Relaxed surfaces of Ca2NdTaO6 (P21)

Miller indices refer to the conventional cell with roughly a = 5.6 Å, b = 5.9 Å, c = 9.9 Å, beta = 124.4°. A slab's termination, or an adsorbate's site, needn't be the most stable one. Unless it was free, the lattice is the bulk crystal's, which may come from another functional.

A (001) slab (8 Ca, 4 Nd, 24 O and 4 Ta atoms), relaxed in r2SCAN with the first 17 atoms held:
40
Lattice="5.6163 0 0 0 5.8787 0 0 0 30.4972" pbc="T T F"
Ca 1.431 0.017 12.439
Ta 4.281 2.946 12.415
O 0.333 3.915 12.71
O 5.156 1.243 12.906
O 3.609 3.329 14.199
Ca 1.411 2.656 14.342
Ca 4.304 5.595 14.46
O 2.106 0.389 14.602
O 0.559 4.182 15.895
O 5.382 0.975 16.091
Ta 1.434 0.007 16.386
Ca 4.284 2.957 16.362
O 3.042 4.794 16.932
O 2.468 1.634 17.042
O 0.819 5.605 18.339
Nd 4.178 0.363 18.436
Nd 1.586 3.303 18.501
O 0.587 4.213 7.895
O 5.369 1.033 8.078
Ca 4.307 3.047 8.127
Ta 1.242 5.874 8.485
O 2.495 1.557 8.805
O 2.954 4.752 8.873
Nd 4.062 0.386 10.271
Nd 1.575 3.243 10.284
O 0.748 5.627 10.283
O 4.886 2.702 10.437
O 2.683 1.821 11.817
O 3.221 4.553 11.763
O 4.929 2.68 18.574
O 3.358 4.62 19.979
O 2.691 1.898 20.058
Ta 4.383 2.93 20.554
Ca 1.423 5.858 20.583
O 0.479 3.812 20.794
O 5.145 1.168 20.935
Ca 1.696 2.498 22.286
Ca 4.05 5.589 22.333
O 3.801 3.305 22.351
O 2.07 0.402 22.668

A (10-1) slab (8 Ca, 4 Nd, 24 O and 4 Ta atoms), relaxed in r2SCAN:
40
Lattice="5.8787 0 0 0 8.1355 0 0 0 26.4135" pbc="T T F"
O 5.216 2.287 8.037
O 4.507 5.664 8.184
O 3.28 8.048 8.636
Ca 5.674 0.251 8.775
Ca 3.141 2.116 8.877
Nd 0.187 4.12 8.919
Ta 3.049 6.263 9.218
O 2.551 4.263 9.518
O 1.099 6.537 9.51
O 1.12 1.655 10.249
O 4.163 1.7 10.896
O 3.731 6.46 10.937
O 5.587 4.006 11.143
Ca 0.048 6.225 11.685
Ca 2.638 0.272 11.773
Ta 0.001 2.022 11.784
Nd 3.263 4.096 11.922
O 0.29 0.222 12.449
O 1.614 2.658 12.854
O 1.791 5.596 13.044
O 4.731 2.642 13.369
O 4.553 5.58 13.56
O 3.23 8.016 13.964
Nd 0.324 4.142 14.492
Ta 2.941 6.216 14.63
Ca 5.577 7.966 14.641
Ca 2.987 2.012 14.729
O 2.648 4.232 15.27
O 0.792 1.778 15.476
O 1.223 6.538 15.518
O 4.059 6.583 16.165
O 4.039 1.701 16.904
O 5.491 3.975 16.896
Ta 0.109 1.974 17.196
Nd 3.126 4.118 17.495
Ca 0.202 6.122 17.536
Ca 2.734 7.986 17.639
O 0.34 0.189 17.778
O 1.568 2.573 18.23
O 2.276 5.95 18.376

A (010) slab (8 Ca, 4 Nd, 24 O and 4 Ta atoms), relaxed in r2SCAN with the first 16 atoms held:
40
Lattice="5.6163 0 0 -0.0494 8.1353 0 0 0 26.8861" pbc="T T F"
Ca 1.361 0.059 11.721
O 4.846 3.938 11.731
Ta 4.232 1.985 12.011
Ca 4.185 6.174 12.022
O 3.56 0.201 12.394
Nd 1.487 4.035 12.368
O 0.283 1.691 12.98
O 0.461 6.641 13.247
O 3.198 2.642 13.639
O 2.944 5.603 13.859
O 0.721 4.197 14.67
Ca 4.206 8.076 14.661
Ca 1.382 1.961 14.961
Ta 1.335 6.15 14.951
Nd 4.08 4.1 15.307
O 2.007 7.934 15.334
O 3.535 2.166 8.178
O 2.977 5.847 8.208
O 0.767 4.245 8.846
Ca 4.035 0.051 8.876
Ca 1.447 2.047 8.949
Nd 4.123 3.995 9.267
Ta 1.441 6.034 9.291
O 1.767 7.976 9.351
O 5.239 6.484 9.949
O 5.178 1.478 10.406
O 2.598 2.537 10.944
O 2.286 5.65 10.913
O 5.279 6.409 15.969
O 5.089 1.529 16.063
O 2.429 5.47 16.541
O 2.642 2.512 16.893
Ta 4.358 1.895 17.721
O 4.616 3.94 17.779
Ca 1.421 8.095 17.768
Ca 4.286 6.246 18.02
Nd 1.279 4.149 18.111
O 3.63 0.263 18.325
O 0.378 1.873 18.677
O 0.763 6.195 18.792

A (111) slab (16 Ca, 8 Nd, 48 O and 8 Ta atoms), relaxed in r2SCAN with the first 33 atoms held:
80
Lattice="8.1303 0 0 -0.4051 11.4703 0 0 0 26.6536" pbc="T T F"
O 3.077 1.787 11.156
O 5.118 3.751 11.294
Ca 5.197 0.853 11.727
O 4.909 8.622 11.787
Ca 1.072 0.893 11.854
Ca 7.309 3.538 11.891
Ta 3.265 3.581 11.882
O 1.183 10.084 11.943
Nd 5.507 6.325 12.029
Ta 3.018 9.352 11.983
Ca 7.12 9.386 11.984
Nd 1.292 6.261 12.185
O 1.364 3.681 12.557
O 3.487 5.416 12.806
O 6.888 1.646 13.133
O 7.591 7.454 13.118
O 3.759 10.774 13.083
O 2.567 8.239 13.52
O 3.727 2.727 13.672
O 6.642 4.928 13.664
O 6.923 10.394 14.037
O 1.238 0.888 14.174
Ca 0.912 9.461 14.607
O 1.03 5.759 14.667
Ca 4.918 9.501 14.734
Ca 3.429 0.675 14.772
Ta 7.516 0.718 14.762
O 5.433 7.222 14.823
Nd 1.627 3.462 14.909
Ca 3.24 6.523 14.864
Ta 7.269 6.49 14.863
Nd 5.543 3.398 15.065
O 5.615 0.818 15.437
O 3.202 8.507 8.129
O 6.334 10.634 8.113
O 3.142 3.046 8.189
O 7.101 4.672 8.276
O 0.835 6.715 8.455
Ca 5.145 3.598 8.906
Ca 1.181 3.677 8.86
Ca 3.031 6.431 8.912
O 1.126 0.04 8.969
Ca 3.27 0.993 8.963
Nd 1.299 9.195 9.142
Ta 7.276 6.301 9.181
Nd 5.048 9.114 9.244
Ta 7.338 0.538 9.251
O 5.597 1.427 9.252
O 5.298 6.534 9.417
O 7.302 8.247 9.87
O -0.021 2.221 10.097
O 3.365 10.394 10.287
O 2.514 4.724 10.456
O 2.379 7.806 10.801
O 7.577 5.569 10.887
O 6.62 11.197 10.882
O 7.735 2.52 15.749
O 2.765 10.138 15.799
O -0.059 7.897 15.927
O 3.674 4.63 15.966
O 6.783 5.285 16.341
O 7.568 11.245 16.526
O 2.709 2.047 16.676
O 3.09 7.6 17.273
O 5.099 9.537 17.295
O 5.188 2.857 17.488
Ta 3.112 9.524 17.52
Ta 3.426 3.81 17.626
Nd 5.85 0.603 17.738
O 1.526 4.242 17.741
Ca 0.985 6.572 17.698
Ca 5.296 6.616 17.717
Ca 7.319 9.089 17.711
Ca 7.445 3.593 17.901
Nd 1.441 0.598 17.965
O 1.311 9.657 18.203
O 3.387 11.231 18.473
O 7.217 7.119 18.583
O 7.695 1.508 18.785
O 4.09 5.013 18.808

A (10-2) slab (12 Ca, 6 Nd, 36 O and 6 Ta atoms), relaxed in r2SCAN:
60
Lattice="5.8787 0 0 0 9.9138 0 0 0 29.2469" pbc="T T F"
Ca 3.136 1.222 8.273
O 4.698 2.945 8.315
O 3.377 8.939 8.525
O 1.008 1.126 8.886
O 1.821 6.429 8.957
Nd 3.418 4.683 9.106
Ca 5.631 9.059 9.128
O 4.622 6.669 9.459
Ta 5.825 2.363 9.937
Ta 2.933 7.695 9.896
O 4.369 1.073 10.098
O 1.568 3.655 10.092
O 1.279 8.508 10.649
O 4.797 3.926 10.832
Nd 0.419 5.804 10.957
O 2.736 6.134 11.441
O 3.899 8.602 11.367
Ca 2.617 0.6 11.494
O 0.521 1.591 11.683
Ca 2.946 3.959 12.268
Ca 5.834 9.261 12.364
O 5.645 6.937 12.947
O 3.378 1.927 13.22
O 1.005 4.475 13.287
Nd 3.298 7.388 13.402
Ca 5.643 2.544 13.598
O 1.899 9.383 13.615
O 4.191 4.773 14.057
O 4.583 9.565 14.23
Ta 0.044 5.676 14.497
Ta 2.983 0.744 14.75
O 1.644 6.768 15.017
O 1.252 1.646 15.19
Ca 2.703 3.876 15.649
O 4.839 6.95 15.632
Nd 0.359 8.946 15.845
O 3.944 1.944 15.96
O 0.439 4.492 16.027
O 2.706 9.396 16.3
Ca 2.895 7.072 16.883
Ca 0.006 2.46 16.979
O 3.461 4.828 17.564
O 5.675 0.286 17.806
Ca 5.556 5.82 17.752
O 0.96 7.731 17.88
Nd 3.358 0.616 18.289
O 1.857 2.494 18.415
O 4.218 7.825 18.598
O 1.43 5.346 19.149
O 4.507 2.764 19.155
Ta 2.885 4.056 19.31
Ta 5.873 8.638 19.351
O 1.682 9.664 19.788
Nd 0.479 1.736 20.141
Ca 2.692 7.274 20.119
O 4.76 9.904 20.29
O 3.947 5.293 20.361
O 0.438 7.395 20.722
O 1.759 3.474 20.932
Ca 0.197 5.197 20.974

A (11-3) slab (16 Ca, 8 Nd, 48 O and 8 Ta atoms), relaxed in r2SCAN with the first 31 atoms held:
80
Lattice="8.1303 0 0 0.3369 11.5208 0 0 0 27.102" pbc="T T F"
O 0.901 1.526 11.913
Ca 5.197 10.6 11.944
Ca 1.072 10.727 11.904
O 5.278 2.789 11.985
Ca 3.275 7.976 12.014
Ta 7.303 7.976 12.047
Ca 3.092 2.124 12.127
Ta 7.179 2.114 12.083
Nd 5.541 5.141 12.207
Nd 1.327 5.297 12.271
O 1.064 7.779 12.778
O 7.641 3.903 12.94
O 3.521 5.917 13.118
O 6.851 9.511 13.163
O 3.828 0.433 13.495
O 6.676 6.774 13.607
O 6.991 1.386 13.877
O 3.745 9.108 13.948
O 2.671 3.362 14.021
O 1.588 10.812 14.183
Ca 0.98 1.954 14.811
Ca 4.986 2.081 14.771
O 5.152 4.402 14.78
O 1.399 5.665 14.853
Ta 3.423 10.851 14.915
Ca 7.525 10.852 14.882
Ta 3.299 4.989 14.951
Ca 7.343 4.999 14.995
Nd 1.661 8.017 15.075
Nd 5.577 8.173 15.139
O 5.314 10.654 15.645
O 3.645 6.421 7.915
O 3.34 3.374 8.313
O 7.101 7.684 8.409
O 2.77 9.208 8.437
O 1.154 4.989 8.68
Ca 4.949 8.093 8.742
Ca 1.154 7.689 8.937
Ca 7.105 5.52 9.048
O 5.081 10.553 9.04
O 1.06 0.065 9.055
Ta 3.055 5.18 9.109
Ca 7.359 10.485 9.22
Nd 1.36 2.47 9.403
Ta 3.167 10.763 9.367
Nd 5.047 2.551 9.588
O 4.994 4.88 9.894
O 3.32 1.123 10.079
O 7.324 2.994 10.142
O 2.537 6.554 10.451
O 8.185 9.086 10.696
O 2.505 3.848 10.865
O 6.592 0.459 11.125
O 3.067 10.093 11.105
O 7.527 6.198 11.158
O 5.485 8.108 11.279
O 3.736 6.836 15.858
O 2.722 0.901 15.988
O 7.792 8.8 15.993
O 7.964 3.323 16.244
O 2.695 9.633 16.519
O 7.799 0.531 16.636
O 3.18 4.313 16.823
O 6.939 6.261 16.914
O 5.484 2.169 17.135
Ca 5.487 4.549 17.325
Ca 0.914 4.792 17.587
Ta 7.623 7.995 17.673
Ca 3.318 2.086 17.816
O 1.243 7.148 17.786
Ca 3.429 7.982 17.81
O 5.668 8.475 17.786
Ta 7.401 2.193 17.908
Nd 5.859 10.982 18.001
Nd 1.565 11.204 18.091
O 1.181 2.12 18.343
O 7.103 3.888 18.714
O 8.06 9.489 18.721
O 3.811 11.481 18.695
O 6.999 0.804 19.133
